Relaxed structures from a DFT study of F on C's site at the C core of the basal 30° Shockley partial in SiC (P63mc)

They can include metastable forms and reference structures, such as a clean host or a free molecule. Learned potentials proposed many of the starting structures, and made any amorphous part.

The defect in the dipole's cell (C447FSi448, charge -1), relaxed in r2SCAN:
896
Lattice="19.1785 -20.1684 -0.681 18.2296 20.1684 0.7312 0 0 12.3107" pbc="T T T"
C 19.059 -2.836 0.147
Si 20.821 -2.2 0.125
C 15.392 -0.341 0.064
C 17.263 -17.958 0.195
Si 20.826 -17.33 0.201
C 20.902 -5.354 0.236
Si 19.11 -4.73 0.22
C 13.742 -2.867 0.246
C 24.436 -2.8 0.181
Si 15.49 -2.226 0.172
Si 26.211 -2.137 0.194
C 15.547 -15.436 0.285
C 20.879 -15.439 0.253
Si 19.107 -14.808 0.261
C 19.137 -12.913 0.29
C 24.49 -12.914 0.318
Si 15.582 -12.288 0.322
Si 20.921 -12.288 0.292
C 15.593 -10.405 0.32
C 20.932 -10.397 0.301
Si 17.369 -9.772 0.298
Si 22.713 -9.761 0.323
C 12.038 -7.889 0.347
C 17.366 -7.881 0.278
C 22.709 -7.86 0.316
Si 15.585 -7.261 0.29
Si 20.921 -7.244 0.28
C 15.569 -5.379 0.258
Si 13.786 -4.754 0.293
Si 24.477 -4.696 0.275
Si 10.412 -2.202 0.317
C 13.803 -12.904 0.361
C 10.259 -10.387 0.422
C 26.286 -10.402 0.386
Si 12.038 -9.769 0.369
Si 10.262 -7.266 0.406
Si 26.287 -7.213 0.392
C 10.273 -5.394 0.406
C 26.284 -5.3 0.357
Si 28.071 -9.772 0.452
C 28.068 -7.858 0.477
Si 8.526 -4.725 0.501
Si 29.897 -4.702 0.544
C 31.675 -5.355 0.598
C 8.576 -2.812 0.562
C 29.941 -2.804 0.604
C 3.229 -2.838 0.674
Si 5.013 -2.209 0.662
Si 31.754 -2.194 0.692
C 5.078 -0.314 0.764
C 31.878 -0.299 0.839
Si 3.324 0.318 0.783
Si 35.417 0.32 0.843
Si 30.141 0.343 0.911
Si 8.488 0.369 0.892
C 3.414 2.209 0.883
C 8.759 2.197 1.023
C 30.199 2.241 1.025
Si 6.992 2.841 0.958
Si 33.734 2.844 0.963
C 7.06 4.72 1.009
Si 5.283 5.357 0.973
Si 7.107 7.861 1.044
Si 28.478 2.973 1.14
Si 10.687 5.277 1.124
Si 32.014 5.375 1.068
C 10.685 7.2 1.127
C 12.476 4.634 1.243
C 28.488 4.829 1.16
Si 26.708 5.424 1.237
C 26.708 7.302 1.229
Si 12.468 7.838 1.204
Si 28.487 7.91 1.169
C 12.464 9.744 1.216
Si 24.93 10.412 1.224
C 24.936 12.295 1.22
Si 12.474 12.917 1.249
C 24.999 2.254 1.312
Si 12.481 2.705 1.329
C 23.182 4.755 1.318
Si 16.07 5.337 1.321
Si 21.403 5.374 1.338
C 16.051 7.237 1.28
C 21.385 7.267 1.306
Si 17.825 7.871 1.301
Si 23.154 7.902 1.282
C 17.818 9.762 1.291
C 23.153 9.783 1.264
Si 14.247 10.381 1.261
Si 19.597 10.399 1.292
C 14.254 12.284 1.283
C 19.605 12.293 1.301
Si 17.829 12.912 1.31
Si 23.165 12.921 1.269
C 17.855 14.803 1.343
C 23.184 14.804 1.302
Si 16.083 15.435 1.342
Si 21.419 15.438 1.342
Si 25.075 0.354 1.433
C 14.324 2.168 1.409
C 19.706 2.214 1.421
Si 17.913 2.831 1.418
Si 23.223 2.867 1.367
C 17.863 4.721 1.352
C 16.132 17.331 1.404
Si 17.923 17.963 1.424
C 23.346 -0.297 1.52
F 9.982 0.013 1.535
Si 19.807 0.318 1.525
C 17.997 19.859 1.503
C 18.062 -0.325 1.56
Si 14.442 0.277 1.576
C 19.922 -17.957 1.727
Si 18.159 -17.329 1.743
C 16.401 -2.852 1.713
C 21.736 -2.823 1.687
Si 18.153 -2.213 1.672
Si 23.505 -2.181 1.684
C 12.686 -0.381 1.683
C 18.208 -15.439 1.795
Si 16.441 -14.806 1.824
Si 21.778 -14.807 1.804
C 21.81 -12.91 1.831
Si 18.248 -12.29 1.833
C 18.26 -10.403 1.836
Si 20.039 -9.767 1.836
C 14.701 -7.885 1.839
C 20.034 -7.872 1.821
Si 18.251 -7.254 1.81
C 18.232 -5.368 1.771
C 23.586 -5.335 1.816
Si 16.446 -4.743 1.779
Si 21.787 -4.718 1.769
C 27.209 -2.722 1.814
Si 12.859 -2.249 1.81
C 16.468 -12.914 1.852
Si 12.922 -12.273 1.91
Si 23.599 -12.288 1.855
C 12.929 -10.398 1.9
C 23.608 -10.392 1.87
Si 14.704 -9.772 1.861
Si 25.393 -9.76 1.915
C 25.39 -7.848 1.92
Si 12.92 -7.265 1.874
Si 23.6 -7.23 1.859
C 12.91 -5.387 1.855
Si 11.134 -4.749 1.935
Si 27.194 -4.656 1.903
Si 9.367 -9.764 1.968
C 9.368 -7.888 1.951
Si 7.6 -7.253 2.014
Si 28.968 -7.228 2.034
C 7.613 -5.371 2.037
C 11.109 -2.852 1.955
C 28.978 -5.321 2.051
Si 5.848 -4.737 2.109
Si 7.659 -2.224 2.143
Si 29.053 -2.161 2.144
Si 32.583 -4.726 2.161
C 5.878 -2.849 2.176
C 32.632 -2.828 2.23
Si 2.352 -2.205 2.225
Si 34.431 -2.204 2.27
C 2.416 -0.309 2.305
C 7.643 -0.336 2.345
Si 0.662 0.32 2.323
Si 27.636 0.551 2.346
C 34.516 -0.308 2.37
Si 5.923 0.31 2.351
Si 32.759 0.328 2.404
Si 4.314 2.838 2.447
C 29.273 -0.294 2.455
C 6.079 2.201 2.468
C 32.84 2.218 2.497
C 4.374 4.729 2.497
Si 9.757 2.741 2.643
Si 31.089 2.861 2.565
C 9.779 4.653 2.639
C 31.121 4.75 2.613
Si 7.989 5.317 2.571
C 8.002 7.227 2.59
C 27.619 2.37 2.703
Si 29.367 5.421 2.691
C 29.375 7.297 2.699
Si 9.791 7.843 2.656
C 9.787 9.751 2.681
Si 11.57 10.385 2.745
Si 25.851 2.92 2.821
C 25.826 4.794 2.794
Si 13.381 5.298 2.785
Si 24.053 5.401 2.841
C 13.369 7.211 2.754
C 18.721 7.253 2.846
C 24.043 7.286 2.818
Si 15.149 7.852 2.806
Si 20.493 7.885 2.843
Si 25.817 7.911 2.774
C 15.142 9.75 2.805
C 20.487 9.772 2.828
C 25.817 9.785 2.755
Si 16.924 10.388 2.828
Si 22.264 10.409 2.807
C 11.571 12.295 2.773
C 16.933 12.287 2.843
C 22.272 12.297 2.81
Si 15.154 12.91 2.832
Si 20.499 12.918 2.84
C 11.586 2.119 2.896
C 22.358 2.231 2.925
Si 15.226 2.807 2.934
Si 20.576 2.847 2.945
C 15.184 4.7 2.858
C 20.527 4.736 2.888
Si 18.742 5.357 2.884
C 15.179 14.804 2.864
C 20.521 14.804 2.873
Si 18.753 15.436 2.892
C 26.056 -0.247 2.987
Si 22.449 0.336 3.039
C 17.035 2.201 2.965
C 18.797 17.33 2.952
C 15.414 -0.343 3.112
C 20.706 -0.312 3.082
Si 17.152 0.305 3.075
C 19.06 -2.837 3.225
Si 15.508 -2.228 3.245
Si 20.82 -2.2 3.203
C 17.262 -17.957 3.272
Si 20.82 -17.328 3.282
C 20.875 -15.437 3.333
Si 19.104 -14.807 3.34
C 15.576 -5.385 3.335
C 20.902 -5.355 3.315
Si 19.11 -4.731 3.298
C 13.772 -2.885 3.325
C 24.452 -2.787 3.257
Si 26.239 -2.118 3.278
Si 11.774 0.232 3.275
C 15.547 -15.435 3.362
C 13.804 -12.905 3.438
C 19.135 -12.912 3.368
C 24.493 -12.918 3.395
Si 15.583 -12.289 3.398
Si 20.92 -12.287 3.371
C 15.594 -10.407 3.395
C 20.931 -10.397 3.379
Si 12.038 -9.773 3.445
Si 17.37 -9.774 3.375
Si 22.713 -9.762 3.402
C 12.037 -7.894 3.424
C 17.368 -7.883 3.355
C 22.708 -7.861 3.394
Si 15.589 -7.265 3.368
Si 20.921 -7.244 3.358
C 26.286 -5.3 3.433
Si 13.796 -4.767 3.373
Si 24.483 -4.69 3.352
C 10.257 -10.387 3.499
C 26.287 -10.402 3.464
Si 28.071 -9.772 3.53
Si 10.257 -7.28 3.477
Si 26.288 -7.213 3.469
C 10.254 -5.414 3.48
C 28.069 -7.858 3.554
Si 8.486 -4.773 3.584
Si 29.896 -4.703 3.626
Si 10.242 -2.31 3.589
C 31.674 -5.355 3.676
C 8.479 -2.9 3.656
C 3.217 -2.842 3.749
C 29.937 -2.806 3.694
Si 4.995 -2.214 3.739
Si 31.749 -2.19 3.777
C 5.024 -0.32 3.852
C 31.859 -0.295 3.936
Si 3.293 0.318 3.867
Si 8.56 0.266 3.92
Si 35.417 0.32 3.92
Si 30.101 0.351 4.006
C 3.403 2.21 3.965
Si 7.015 2.809 4.042
Si 33.734 2.845 4.04
C 8.791 2.144 4.108
C 30.202 2.24 4.109
C 7.069 4.702 4.086
Si 5.289 5.349 4.051
Si 32.014 5.375 4.145
Si 7.108 7.861 4.124
C 10.201 -0.505 4.187
Si 28.472 2.929 4.227
C 28.484 4.804 4.242
Si 10.694 5.292 4.204
C 10.687 7.208 4.205
Si 28.486 7.91 4.246
C 12.496 4.678 4.325
Si 26.71 5.419 4.315
C 26.708 7.298 4.306
Si 12.471 7.841 4.28
C 12.465 9.745 4.292
C 23.152 9.783 4.341
Si 14.249 10.382 4.338
Si 24.93 10.411 4.3
C 24.936 12.295 4.293
Si 12.474 12.917 4.327
Si 23.164 12.918 4.345
C 24.998 2.263 4.386
Si 12.527 2.78 4.413
Si 23.223 2.868 4.442
C 17.862 4.722 4.429
C 23.181 4.756 4.395
Si 16.07 5.339 4.397
Si 21.402 5.374 4.415
C 16.05 7.238 4.357
C 21.384 7.267 4.384
Si 17.825 7.871 4.379
Si 23.154 7.902 4.358
C 17.818 9.762 4.369
Si 19.597 10.399 4.369
C 14.255 12.285 4.36
C 19.606 12.293 4.378
Si 17.83 12.912 4.387
C 17.855 14.803 4.421
C 23.18 14.8 4.377
Si 16.083 15.435 4.419
Si 21.414 15.435 4.418
Si 25.114 0.371 4.494
C 14.355 2.182 4.483
C 19.706 2.215 4.499
Si 17.914 2.831 4.494
C 16.132 17.331 4.481
Si 17.922 17.963 4.501
C 18.057 -0.323 4.638
C 23.366 -0.288 4.581
Si 14.539 0.285 4.638
Si 19.804 0.319 4.603
C 17.995 19.859 4.581
C 12.85 -0.379 4.719
C 19.918 -17.958 4.807
Si 18.157 -17.329 4.822
C 18.233 -5.368 4.849
Si 21.789 -4.716 4.846
C 16.406 -2.851 4.793
C 21.74 -2.82 4.762
Si 18.156 -2.212 4.751
Si 23.509 -2.173 4.756
C 18.207 -15.439 4.874
Si 16.44 -14.806 4.902
Si 21.781 -14.809 4.881
C 16.467 -12.914 4.93
C 21.812 -12.911 4.908
Si 18.248 -12.29 4.912
Si 23.602 -12.292 4.933
C 18.26 -10.403 4.915
C 23.609 -10.395 4.948
Si 14.709 -9.78 4.939
Si 20.039 -9.768 4.915
C 14.711 -7.899 4.916
C 20.034 -7.873 4.899
Si 18.251 -7.255 4.888
Si 23.601 -7.23 4.936
C 12.936 -5.428 4.93
C 23.588 -5.335 4.89
Si 16.448 -4.743 4.858
C 27.2 -2.732 4.895
Si 12.886 -2.271 4.861
Si 12.923 -12.274 4.987
C 12.93 -10.4 4.978
Si 9.366 -9.768 5.047
Si 25.394 -9.76 4.993
C 9.367 -7.892 5.03
C 25.391 -7.847 4.997
Si 12.934 -7.29 4.951
Si 11.162 -4.838 5.005
Si 27.192 -4.66 4.981
C 11.177 -3.012 5.003
Si 7.595 -7.267 5.098
Si 28.967 -7.23 5.112
C 7.598 -5.395 5.125
C 28.976 -5.325 5.13
Si 5.836 -4.747 5.189
Si 32.585 -4.728 5.238
Si 7.61 -2.24 5.223
Si 29.024 -2.15 5.223
C 5.846 -2.862 5.257
C 32.638 -2.831 5.306
Si 2.348 -2.207 5.306
Si 34.435 -2.204 5.348
C 7.603 -0.353 5.37
C 2.404 -0.311 5.393
C 34.525 -0.308 5.447
Si 0.656 0.319 5.407
Si 5.914 0.305 5.411
C 29.162 -0.264 5.516
Si 32.772 0.329 5.474
C 6.084 2.192 5.544
Si 4.32 2.834 5.524
C 32.844 2.219 5.575
Si 31.093 2.863 5.64
C 4.378 4.724 5.574
Si 7.999 5.307 5.646
Si 9.793 2.727 5.703
C 9.791 4.647 5.711
C 31.123 4.751 5.69
C 8.005 7.221 5.667
Si 9.792 7.844 5.734
C 27.59 2.374 5.776
Si 29.369 5.423 5.761
C 13.373 7.223 5.836
C 29.375 7.298 5.774
C 9.787 9.752 5.759
C 25.816 9.784 5.832
Si 11.571 10.384 5.823
C 10.247 -0.527 5.916
C 11.638 2.144 5.946
Si 25.836 2.931 5.896
C 15.188 4.706 5.94
C 25.82 4.8 5.874
Si 13.39 5.318 5.873
Si 24.049 5.404 5.919
C 18.72 7.253 5.924
C 24.041 7.288 5.895
Si 15.152 7.857 5.886
Si 20.492 7.885 5.921
Si 25.816 7.91 5.85
C 15.144 9.753 5.883
C 20.487 9.772 5.906
Si 16.926 10.39 5.906
Si 22.264 10.407 5.886
C 11.571 12.294 5.85
C 16.934 12.288 5.922
C 22.272 12.296 5.889
Si 15.155 12.91 5.91
Si 20.499 12.917 5.918
C 15.181 14.803 5.943
C 25.949 -0.284 6.043
C 17.041 2.203 6.046
C 22.361 2.231 6.002
Si 15.237 2.814 6.017
Si 20.577 2.847 6.024
C 20.527 4.736 5.966
Si 18.741 5.357 5.962
C 20.521 14.803 5.953
Si 18.752 15.435 5.97
C 18.794 17.329 6.031
Si 22.46 0.336 6.108
Si 27.59 0.555 6.14
C 15.425 -0.338 6.208
C 20.713 -0.311 6.158
Si 11.883 0.248 6.18
Si 17.16 0.307 6.166
C 19.064 -2.836 6.303
C 24.436 -2.8 6.336
Si 15.51 -2.226 6.324
Si 20.824 -2.199 6.281
Si 26.211 -2.137 6.349
C 17.262 -17.958 6.352
Si 20.824 -17.33 6.359
C 15.547 -15.436 6.441
C 20.878 -15.439 6.409
Si 19.106 -14.808 6.418
C 19.137 -12.913 6.446
Si 20.922 -12.289 6.448
C 17.369 -7.884 6.434
Si 15.589 -7.266 6.445
Si 20.922 -7.244 6.436
C 15.577 -5.385 6.413
C 20.904 -5.354 6.392
Si 13.796 -4.767 6.448
Si 19.113 -4.73 6.376
Si 24.477 -4.696 6.431
C 13.771 -2.88 6.397
C 13.803 -12.905 6.516
C 24.498 -12.926 6.473
Si 15.583 -12.29 6.478
C 15.594 -10.408 6.475
C 20.932 -10.398 6.457
C 26.287 -10.404 6.541
Si 12.038 -9.777 6.525
Si 17.37 -9.774 6.454
Si 22.714 -9.762 6.479
C 12.038 -7.9 6.502
C 22.709 -7.861 6.471
Si 26.287 -7.213 6.547
C 26.284 -5.3 6.513
Si 10.271 -2.328 6.492
C 10.257 -10.391 6.577
Si 28.072 -9.773 6.608
C 28.069 -7.859 6.633
Si 10.257 -7.288 6.561
C 10.256 -5.427 6.56
Si 8.491 -4.776 6.655
Si 29.897 -4.702 6.699
C 8.496 -2.901 6.708
C 31.675 -5.355 6.753
C 3.216 -2.843 6.831
C 29.941 -2.804 6.759
Si 4.994 -2.215 6.821
Si 31.754 -2.195 6.847
Si 8.677 0.224 6.832
C 5.035 -0.322 6.927
Si 3.304 0.316 6.948
C 31.878 -0.299 6.995
Si 35.416 0.319 7.002
C 3.409 2.208 7.041
Si 30.141 0.343 7.066
Si 7.046 2.781 7.109
Si 33.734 2.844 7.119
Si 5.299 5.337 7.127
C 8.842 2.108 7.164
C 30.199 2.241 7.18
C 7.084 4.684 7.16
Si 32.013 5.374 7.223
Si 7.11 7.857 7.2
Si 28.478 2.973 7.295
C 28.488 4.828 7.316
Si 10.696 5.288 7.282
C 10.688 7.207 7.282
Si 28.486 7.907 7.324
C 12.498 4.681 7.405
Si 26.707 5.424 7.393
C 16.05 7.239 7.437
C 26.706 7.301 7.384
Si 12.471 7.841 7.362
Si 23.153 7.901 7.437
C 12.465 9.746 7.372
C 17.818 9.762 7.447
C 23.151 9.781 7.42
Si 14.249 10.382 7.417
Si 19.598 10.399 7.448
Si 24.929 10.407 7.381
C 14.255 12.285 7.438
C 24.933 12.288 7.377
Si 12.474 12.917 7.404
Si 23.163 12.915 7.426
C 24.998 2.254 7.467
Si 12.532 2.782 7.493
Si 23.222 2.867 7.523
C 17.862 4.722 7.509
C 23.181 4.755 7.474
Si 16.07 5.34 7.48
Si 21.402 5.373 7.494
C 21.383 7.266 7.462
Si 17.825 7.871 7.458
C 19.607 12.293 7.457
Si 17.83 12.913 7.466
C 17.856 14.803 7.5
C 23.178 14.796 7.46
Si 16.084 15.435 7.498
Si 21.414 15.434 7.498
Si 25.074 0.354 7.589
C 14.353 2.183 7.561
C 19.707 2.215 7.578
Si 17.914 2.832 7.576
C 16.132 17.331 7.561
Si 17.923 17.962 7.582
C 18.066 -0.323 7.719
C 23.346 -0.297 7.677
Si 14.489 0.286 7.715
Si 19.809 0.32 7.683
C 17.995 19.858 7.667
C 21.736 -2.823 7.844
Si 18.159 -2.211 7.828
Si 23.505 -2.181 7.84
C 12.75 -0.365 7.769
C 19.924 -17.959 7.884
Si 18.161 -17.33 7.899
C 18.235 -5.368 7.926
Si 16.45 -4.743 7.935
Si 21.787 -4.718 7.925
C 16.41 -2.852 7.868
Si 12.857 -2.249 7.92
C 18.209 -15.44 7.951
Si 16.442 -14.806 7.98
Si 21.786 -14.813 7.957
C 16.468 -12.915 8.008
C 21.814 -12.914 7.985
Si 18.249 -12.291 7.989
Si 23.604 -12.294 8.009
C 18.261 -10.404 7.992
C 23.609 -10.396 8.025
Si 14.706 -9.776 8.017
Si 20.039 -9.768 7.992
C 14.705 -7.892 7.993
C 20.035 -7.873 7.976
Si 12.924 -7.277 8.027
Si 18.252 -7.255 7.966
Si 23.6 -7.23 8.015
C 12.917 -5.406 8.003
C 23.587 -5.335 7.971
C 11.125 -2.907 8.044
C 27.209 -2.722 7.97
Si 12.922 -12.275 8.066
C 12.929 -10.4 8.057
Si 9.366 -9.77 8.126
Si 25.394 -9.761 8.07
C 9.366 -7.897 8.11
C 25.39 -7.849 8.075
Si 11.143 -4.781 8.071
Si 27.194 -4.656 8.058
Si 7.597 -7.265 8.177
Si 28.968 -7.228 8.19
C 7.605 -5.393 8.203
C 28.978 -5.321 8.207
Si 5.846 -4.742 8.265
Si 32.583 -4.727 8.317
C 5.872 -2.855 8.329
Si 7.656 -2.235 8.288
Si 29.053 -2.161 8.299
C 32.632 -2.828 8.386
Si 2.356 -2.207 8.387
Si 34.431 -2.204 8.427
C 7.721 -0.353 8.387
C 2.424 -0.312 8.477
C 34.516 -0.308 8.528
Si 0.668 0.318 8.488
Si 5.99 0.295 8.451
Si 27.636 0.551 8.501
C 29.273 -0.295 8.61
Si 32.759 0.327 8.561
C 6.106 2.184 8.612
Si 4.335 2.826 8.595
C 4.385 4.718 8.649
C 32.84 2.218 8.653
Si 31.089 2.861 8.721
Si 8.001 5.302 8.721
C 8.005 7.219 8.744
Si 9.795 2.709 8.774
C 9.79 4.64 8.785
C 31.121 4.749 8.768
Si 29.367 5.42 8.847
Si 9.791 7.84 8.812
C 9.787 9.75 8.837
C 27.619 2.37 8.858
C 13.37 7.215 8.919
C 29.375 7.296 8.855
Si 25.816 7.909 8.93
C 25.816 9.783 8.912
Si 11.57 10.384 8.902
C 11.571 12.294 8.928
C 11.631 2.142 9.017
Si 25.851 2.92 8.977
C 15.184 4.702 9.021
C 20.526 4.736 9.045
C 25.826 4.793 8.95
Si 13.383 5.305 8.96
Si 18.741 5.357 9.041
Si 24.052 5.4 8.997
C 18.72 7.253 9.003
C 24.042 7.285 8.973
Si 15.149 7.854 8.966
Si 20.492 7.885 8.999
C 15.143 9.751 8.962
C 20.488 9.772 8.985
Si 16.925 10.389 8.984
Si 22.265 10.408 8.965
C 16.933 12.287 8.999
C 22.273 12.297 8.97
Si 15.154 12.91 8.988
Si 20.5 12.918 8.998
C 15.18 14.804 9.021
C 20.523 14.804 9.034
Si 18.755 15.436 9.05
C 26.056 -0.247 9.142
C 17.035 2.201 9.126
C 22.357 2.231 9.081
Si 15.227 2.809 9.101
Si 20.575 2.847 9.103
C 18.799 17.33 9.111
C 20.704 -0.312 9.241
Si 17.149 0.305 9.236
Si 22.448 0.336 9.197
C 15.409 -0.34 9.273
Si 11.815 0.243 9.288
C 17.263 -17.958 9.428
Si 20.831 -17.334 9.434
C 13.77 -2.887 9.447
C 19.058 -2.836 9.384
C 24.452 -2.787 9.413
Si 15.504 -2.227 9.392
Si 20.819 -2.199 9.361
Si 26.239 -2.118 9.433
C 15.548 -15.436 9.518
C 20.881 -15.442 9.486
Si 19.109 -14.81 9.494
C 19.137 -12.915 9.523
Si 20.922 -12.289 9.525
C 20.932 -10.398 9.534
Si 17.37 -9.774 9.531
C 17.368 -7.884 9.51
C 22.708 -7.862 9.549
Si 15.589 -7.265 9.522
Si 20.921 -7.244 9.514
C 15.576 -5.385 9.488
C 20.902 -5.354 9.471
Si 13.795 -4.767 9.517
Si 19.11 -4.73 9.455
Si 24.483 -4.69 9.508
C 13.804 -12.905 9.594
C 24.496 -12.923 9.551
Si 15.583 -12.289 9.554
C 15.594 -10.407 9.552
C 26.287 -10.404 9.619
Si 12.038 -9.772 9.602
Si 22.713 -9.762 9.556
C 12.038 -7.894 9.579
Si 10.259 -7.277 9.632
Si 26.288 -7.213 9.624
C 10.258 -5.414 9.628
C 26.286 -5.301 9.588
Si 10.26 -2.267 9.612
C 10.242 -0.483 9.571
C 10.257 -10.387 9.657
Si 28.071 -9.773 9.685
C 28.069 -7.859 9.71
Si 8.495 -4.763 9.734
C 31.674 -5.355 9.832
Si 29.896 -4.703 9.782
C 8.499 -2.893 9.795
C 29.937 -2.806 9.849
C 3.235 -2.837 9.91
Si 5.025 -2.214 9.897
Si 31.748 -2.19 9.932
C 5.112 -0.32 10.001
Si 3.345 0.313 10.023
Si 8.692 0.257 9.957
C 31.857 -0.296 10.091
Si 35.419 0.32 10.077
C 3.422 2.204 10.115
Si 30.1 0.351 10.161
C 8.816 2.139 10.24
Si 7.04 2.796 10.181
Si 33.735 2.845 10.196
C 7.077 4.694 10.237
Si 5.296 5.342 10.204
C 30.202 2.239 10.264
Si 32.015 5.374 10.301
Si 7.109 7.858 10.276
Si 28.472 2.929 10.382
C 28.484 4.804 10.397
Si 10.69 5.277 10.36
C 10.686 7.2 10.36
Si 12.469 7.838 10.441
Si 28.486 7.911 10.403
C 12.464 9.744 10.45
C 24.998 2.263 10.542
C 12.485 4.652 10.494
Si 26.71 5.419 10.471
C 16.05 7.237 10.515
C 21.384 7.267 10.54
C 26.708 7.298 10.462
Si 17.825 7.871 10.535
Si 23.154 7.902 10.514
C 17.818 9.761 10.525
C 23.153 9.783 10.498
Si 14.247 10.381 10.495
Si 19.597 10.399 10.525
Si 24.931 10.412 10.46
C 14.254 12.284 10.516
C 19.606 12.293 10.535
C 24.937 12.295 10.458
Si 12.474 12.917 10.482
Si 17.83 12.912 10.544
Si 23.167 12.92 10.505
C 23.187 14.803 10.54
Si 25.114 0.371 10.649
C 14.34 2.172 10.647
Si 12.5 2.731 10.58
Si 23.223 2.868 10.598
C 17.861 4.721 10.588
C 23.181 4.756 10.551
Si 16.068 5.337 10.558
Si 21.403 5.374 10.571
C 17.855 14.803 10.578
Si 16.084 15.435 10.575
Si 21.422 15.438 10.577
C 16.134 17.331 10.638
C 23.366 -0.288 10.737
C 19.703 2.214 10.657
Si 17.91 2.829 10.655
Si 17.924 17.963 10.659
C 17.998 19.858 10.741
C 12.811 -0.398 10.829
C 18.047 -0.324 10.8
Si 14.502 0.276 10.803
Si 19.798 0.318 10.762
C 16.393 -2.849 10.949
C 21.74 -2.821 10.918
Si 18.147 -2.212 10.908
Si 23.509 -2.174 10.912
C 19.926 -17.959 10.96
Si 18.162 -17.33 10.976
C 18.21 -15.441 11.028
Si 21.783 -14.811 11.035
Si 18.249 -7.254 11.043
C 18.23 -5.367 11.005
C 23.587 -5.335 11.046
Si 16.442 -4.741 11.013
Si 21.788 -4.717 11.001
Si 12.883 -2.269 10.974
Si 16.442 -14.806 11.057
C 16.468 -12.914 11.086
C 21.813 -12.912 11.063
Si 12.923 -12.273 11.143
Si 18.249 -12.29 11.066
Si 23.601 -12.289 11.085
C 12.929 -10.397 11.134
C 18.26 -10.403 11.07
C 23.608 -10.393 11.102
Si 14.707 -9.775 11.094
Si 20.038 -9.768 11.069
Si 25.394 -9.76 11.147
C 14.707 -7.893 11.071
C 20.033 -7.872 11.054
Si 12.93 -7.277 11.105
Si 23.6 -7.23 11.09
C 12.929 -5.41 11.081
Si 11.155 -4.798 11.145
Si 27.191 -4.66 11.136
C 11.165 -2.964 11.098
C 27.2 -2.732 11.051
Si 9.368 -9.761 11.204
C 9.372 -7.882 11.19
C 25.39 -7.847 11.152
Si 7.602 -7.252 11.258
Si 28.967 -7.23 11.267
C 7.617 -5.372 11.29
C 28.976 -5.325 11.285
Si 5.856 -4.732 11.348
Si 32.585 -4.728 11.394
C 5.893 -2.84 11.42
Si 7.683 -2.218 11.377
Si 29.024 -2.15 11.378
C 32.637 -2.831 11.461
Si 2.36 -2.205 11.46
Si 34.434 -2.204 11.502
C 2.431 -0.31 11.541
C 7.799 -0.323 11.553
C 34.523 -0.309 11.601
Si 0.67 0.318 11.558
Si 6.011 0.308 11.564
Si 32.771 0.329 11.629
C 29.161 -0.264 11.671
C 6.101 2.197 11.693
C 32.844 2.219 11.73
Si 4.329 2.83 11.673
C 4.381 4.723 11.728
Si 9.753 2.71 11.845
Si 31.093 2.863 11.795
C 31.123 4.751 11.845
Si 7.992 5.309 11.799
C 8.003 7.222 11.822
C 27.59 2.373 11.931
C 9.78 4.637 11.867
Si 29.369 5.423 11.916
C 29.376 7.298 11.93
Si 9.79 7.84 11.889
C 9.786 9.75 11.914
C 25.821 4.8 12.029
Si 13.378 5.297 12.033
C 13.369 7.21 11.995
Si 15.148 7.852 12.042
Si 25.818 7.911 12.006
C 15.142 9.749 12.039
C 25.819 9.786 11.989
Si 11.569 10.384 11.979
Si 22.265 10.409 12.042
C 11.571 12.294 12.006
C 22.273 12.298 12.045
C 11.545 2.02 12.102
Si 25.836 2.931 12.052
C 15.182 4.699 12.099
C 20.528 4.736 12.121
Si 18.743 5.357 12.118
Si 24.05 5.404 12.074
C 18.721 7.253 12.08
C 24.042 7.289 12.051
Si 20.493 7.885 12.076
C 20.488 9.772 12.062
Si 16.924 10.388 12.062
C 16.933 12.286 12.077
Si 15.154 12.909 12.065
Si 20.5 12.918 12.074
C 15.18 14.803 12.098
C 20.523 14.806 12.109
Si 18.755 15.436 12.126
C 25.95 -0.284 12.198
C 17.03 2.2 12.205
C 22.361 2.231 12.158
Si 15.22 2.804 12.178
Si 20.577 2.846 12.179
C 18.801 17.331 12.186
C 20.712 -0.312 12.313
Si 11.748 0.012 12.313
Si 17.138 0.304 12.326
Si 22.459 0.336 12.263
Si 27.59 0.555 12.295
